Relaxed crystal structures

Ga2HfO5 (P63/mmc), relaxed in r2SCAN:
{"group": "P6_3/mmc", "cell": {"a": 3.101, "c": 22.418}, "sites": [["Ga", "4f", "1/3", "2/3", 0.6871], ["Hf", "2a", 0, 0, 0], ["O", "2c", "1/3", "2/3", 0.25], ["O", "4e", 0, 0, 0.1579], ["O", "4f", "1/3", "2/3", 0.5453]]}

Ga2HfO5 (Pnnm), relaxed in r2SCAN:
{"group": "Pnnm", "cell": {"a": 8.175, "b": 8.559, "c": 6.212}, "sites": [["Hf", "4e", 0, 0, 0.2478], ["Ga", "4g", 0.3685, 0.1224, 0.5], ["Ga", "4g", 0.2427, 0.2374, 0], ["O", "4g", 0.4246, 0.3573, 0.5], ["O", "4g", 0.4283, 0.359, 0], ["O", "4g", 0.0966, 0.3965, 0], ["O", "8h", 0.2287, 0.1199, 0.2516]]}

Ga2HfO5 (C2/c), relaxed in r2SCAN:
{"group": "C2/c", "cell": {"a": 14.978, "b": 4.986, "c": 5.544, "beta": 124.35}, "sites": [["Hf", "4c", 0.25, 0.25, 0], ["Ga", "8f", 0.4426, 0.2472, 0.9353], ["O", "4e", 0.5, 0.0488, 0.75], ["O", "8f", 0.41, 0.5921, 0.7536], ["O", "8f", 0.3031, 0.0917, 0.7585]]}

Ga2HfO5 (P21/c), relaxed in r2SCAN:
{"group": "P2_1/c", "cell": {"a": 12.327, "b": 5.096, "c": 5.312, "beta": 96.33}, "sites": [["Hf", "4e", 0.0928, 0.9655, 0.7885], ["Ga", "4e", 0.2955, 0.0185, 0.2091], ["Ga", "4e", 0.4142, 0.9896, 0.7841], ["O", "4e", 0.0249, 0.2397, 0.5228], ["O", "4e", 0.161, 0.6426, 0.6605], ["O", "4e", 0.2541, 0.1426, 0.8318], ["O", "4e", 0.3592, 0.8068, 0.4877], ["O", "4e", 0.4395, 0.3408, 0.6433]]}

Ga2HfO5 (P21/c), relaxed in r2SCAN:
{"group": "P2_1/c", "cell": {"a": 24.733, "b": 5.076, "c": 5.321, "beta": 96.62}, "sites": [["Hf", "4e", 0.0569, 0.0374, 0.1935], ["Hf", "4e", 0.15, 0.964, 0.7666], ["Ga", "4e", 0.2516, 0.0172, 0.1889], ["Ga", "4e", 0.3105, 0.9909, 0.7661], ["Ga", "4e", 0.396, 0.0009, 0.2008], ["Ga", "4e", 0.4573, -0.0029, 0.7824], ["O", "4e", 0.0142, 0.3251, 0.3478], ["O", "4e", 0.0915, 0.7503, 0.4497], ["O", "4e", 0.1146, 0.2352, 0.4974], ["O", "4e", 0.1841, 0.641, 0.6393], ["O", "4e", 0.2309, 0.1437, 0.8135], ["O", "4e", 0.2828, 0.8063, 0.4699], ["O", "4e", 0.3239, 0.3414, 0.6281], ["O", "4e", 0.3829, 0.6525, 0.3362], ["O", "4e", 0.4263, 0.1964, 0.4926], ["O", "4e", 0.4714, 0.65, 0.6504]]}

Ga2HfO5 (P-1), relaxed in r2SCAN:
{"group": "P-1", "cell": {"a": 7.815, "b": 8.574, "c": 6.075, "alpha": 90.09, "beta": 103.51, "gamma": 105.6}, "sites": [["Ga", "2i", 0.3334, 0.695, 0.4476], ["Hf", "2i", 0.297, 0.7001, 0.934], ["Ga", "2i", 0.1183, 0.3862, 0.6042], ["Hf", "2i", 0.1133, 0.9164, 0.1851], ["Ga", "2i", 0.3001, 0.0717, 0.708], ["Ga", "2i", 0.2929, 0.3391, 0.1759], ["O", "2i", 0.1077, 0.1466, 0.1184], ["O", "2i", 0.1379, 0.6838, 0.166], ["O", "2i", 0.261, 0.4517, 0.9181], ["O", "2i", 0.276, 0.9361, 0.9411], ["O", "2i", 0.0998, 0.1609, 0.6491], ["O", "2i", 0.1179, 0.6313, 0.609], ["O", "2i", 0.2854, 0.4572, 0.4233], ["O", "2i", 0.3016, 0.9354, 0.4753], ["O", "2i", 0.5056, 0.2726, 0.2519], ["O", "2i", 0.5046, 0.247, 0.7572]]}

Ga2HfO5 (Pbam), relaxed in r2SCAN:
{"group": "Pbam", "cell": {"a": 7.109, "b": 8.163, "c": 5.714}, "sites": [["Hf", "4g", 0.142, 0.1705, 0], ["Ga", "4f", 0, 0.5, 0.2544], ["Ga", "4h", 0.3839, 0.3464, 0.5], ["O", "4e", 0, 0, 0.2616], ["O", "4g", 0.1679, 0.4265, 0], ["O", "4h", 0.1369, 0.3978, 0.5], ["O", "8i", 0.365, 0.2045, 0.2307]]}

Ga2HfO5 (Cc), relaxed in r2SCAN:
{"group": "Cc", "cell": {"a": 62.313, "b": 5.049, "c": 5.356, "beta": 97.75}, "sites": [["Hf", "4a", 0.8959, 0.7411, 0.827], ["Hf", "4a", 0.9407, 0.7827, 0.2159], ["Hf", "4a", 0.9781, 0.7134, 0.7935], ["Hf", "4a", 0.0233, 0.7868, 0.1914], ["Hf", "4a", 0.0605, 0.7149, 0.7742], ["Ga", "4a", 0.1009, 0.766, 0.2052], ["Ga", "4a", 0.1242, 0.741, 0.7886], ["Ga", "4a", 0.1583, 0.7509, 0.2301], ["Ga", "4a", 0.1826, 0.7481, 0.8182], ["Ga", "4a", 0.2166, 0.751, 0.2602], ["Ga", "4a", 0.2409, 0.7503, 0.8476], ["Ga", "4a", 0.2749, 0.75, 0.2899], ["Ga", "4a", 0.2991, 0.7478, 0.8774], ["Ga", "4a", 0.3331, 0.7545, 0.3166], ["Ga", "4a", 0.3572, 0.7429, 0.9024], ["O", "4a", 0.9106, 0.421, 0.6611], ["O", "4a", 0.9253, 0.0823, 0.3589], ["O", "4a", 0.9551, 0.5083, 0.4818], ["O", "4a", 0.9639, -0.0022, 0.5346], ["O", "4a", 0.9953, 0.4319, 0.6374], ["O", "4a", 0.006, 0.0669, 0.3488], ["O", "4a", 0.037, 0.4979, 0.4478], ["O", "4a", 0.0463, 0.9845, 0.5021], ["O", "4a", 0.074, 0.392, 0.6478], ["O", "4a", 0.0926, 0.8946, 0.829], ["O", "4a", 0.1132, 0.5559, 0.4901], ["O", "4a", 0.1296, 0.0913, 0.6521], ["O", "4a", 0.153, 0.4026, 0.3646], ["O", "4a", 0.1703, 0.9464, 0.525], ["O", "4a", 0.1882, 0.4007, 0.6866], ["O", "4a", 0.211, 0.0985, 0.3922], ["O", "4a", 0.2287, 0.5536, 0.5538], ["O", "4a", 0.2464, 0.0982, 0.7154], ["O", "4a", 0.2693, 0.4019, 0.4219], ["O", "4a", 0.287, 0.946, 0.5842], ["O", "4a", 0.3046, 0.4002, 0.7446], ["O", "4a", 0.3276, 0.0988, 0.4522], ["O", "4a", 0.3447, 0.5511, 0.609], ["O", "4a", 0.3636, 0.0893, 0.7803], ["O", "4a", 0.3851, 0.5927, 0.9783]]}

Ga2HfO5 (Cmc21), relaxed in r2SCAN:
{"group": "Cmc2_1", "cell": {"a": 3.821, "b": 10.061, "c": 9.936}, "sites": [["Ga", "4a", 0, 0.1864, 0.25], ["Hf", "4a", 0, 0.1224, 0.5647], ["Ga", "4a", 0, 0.8578, 0.4183], ["O", "4a", 0, 0.7514, 0.2549], ["O", "4a", 0, 0.0747, 0.0983], ["O", "4a", 0, 0.9609, 0.8724], ["O", "4a", 0, 0.3368, 0.1055], ["O", "4a", 0, 0.709, 0.9278]]}

Ga2HfO5 (C2/c), relaxed in r2SCAN:
{"group": "C2/c", "cell": {"a": 10.02, "b": 5.199, "c": 7.142, "beta": 109.94}, "sites": [["Hf", "4a", 0, 0, 0], ["Ga", "8f", 0.1351, 0.4949, 0.2198], ["O", "4e", 0, 0.7918, 0.25], ["O", "8f", 0.0848, 0.3481, 0.4444], ["O", "8f", 0.1927, 0.8378, 0.66]]}

Ga2HfO5 (P2/m), relaxed in r2SCAN:
{"group": "P2/m", "cell": {"a": 10.758, "b": 3.128, "c": 11.481, "beta": 98.29}, "sites": [["Hf", "1a", 0, 0, 0], ["Hf", "1c", 0, 0, 0.5], ["Hf", "2n", 0.6787, 0.5, 0.4143], ["Ga", "2m", 0.3858, 0, 0.3185], ["Ga", "2n", 0.3022, 0.5, 0.0815], ["Ga", "2m", 0.5979, 0, 0.1428], ["Ga", "2n", 0.0973, 0.5, 0.262], ["O", "2m", 0.3243, 0, 0.4697], ["O", "2n", 0.491, 0.5, 0.3582], ["O", "2m", 0.6871, 0, 0.2933], ["O", "2n", 0.6328, 0.5, 0.0681], ["O", "2m", 0.1942, 0, 0.0428], ["O", "2n", 0.998, 0.5, 0.1181], ["O", "2m", 0.0579, 0, 0.3335], ["O", "2m", 0.4244, 0, 0.1495], ["O", "2n", 0.2659, 0.5, 0.2503], ["O", "2n", 0.879, 0.5, 0.4512]]}

Ga2HfO5 (P2/m), relaxed in r2SCAN:
{"group": "P2/m", "cell": {"a": 10.708, "b": 3.131, "c": 22.929, "beta": 97.49}, "sites": [["Hf", "1a", 0, 0, 0], ["Hf", "1c", 0, 0, 0.5], ["Hf", "2n", 0.6874, 0.5, 0.2006], ["Hf", "2m", 0.3664, 0, 0.4028], ["Hf", "2n", 0.6824, 0.5, 0.4536], ["Ga", "2n", 0.2988, 0.5, 0.0429], ["Ga", "2m", 0.3878, 0, 0.1594], ["Ga", "2m", 0.5951, 0, 0.0675], ["Ga", "2n", 0.0906, 0.5, 0.1338], ["Ga", "2n", 0.0696, 0.5, 0.3643], ["Ga", "2m", 0.988, 0, 0.2455], ["Ga", "2n", 0.2806, 0.5, 0.2699], ["Ga", "2m", 0.7783, 0, 0.333], ["O", "2m", 0.194, 0, 0.0216], ["O", "2n", 0.4929, 0.5, 0.18], ["O", "2n", 0.9982, 0.5, 0.0597], ["O", "2m", 0.6895, 0, 0.141], ["O", "2n", 0.6299, 0.5, 0.0308], ["O", "2m", 0.0555, 0, 0.1706], ["O", "2m", 0.4236, 0, 0.0756], ["O", "2n", 0.2626, 0.5, 0.1265], ["O", "2n", 0.0155, 0.5, 0.4417], ["O", "2m", 0.1775, 0, 0.3807], ["O", "2n", 0.3755, 0.5, 0.3436], ["O", "2m", 0.3163, 0, 0.2332], ["O", "2n", 0.881, 0.5, 0.2248], ["O", "2m", 0.6837, 0, 0.2598], ["O", "2n", 0.7388, 0.5, 0.3684], ["O", "2n", 0.1093, 0.5, 0.2781], ["O", "2m", 0.95, 0, 0.3297], ["O", "2m", 0.563, 0, 0.4271], ["O", "2m", 0.8057, 0, 0.4733], ["O", "2n", 0.3594, 0.5, 0.4613]]}
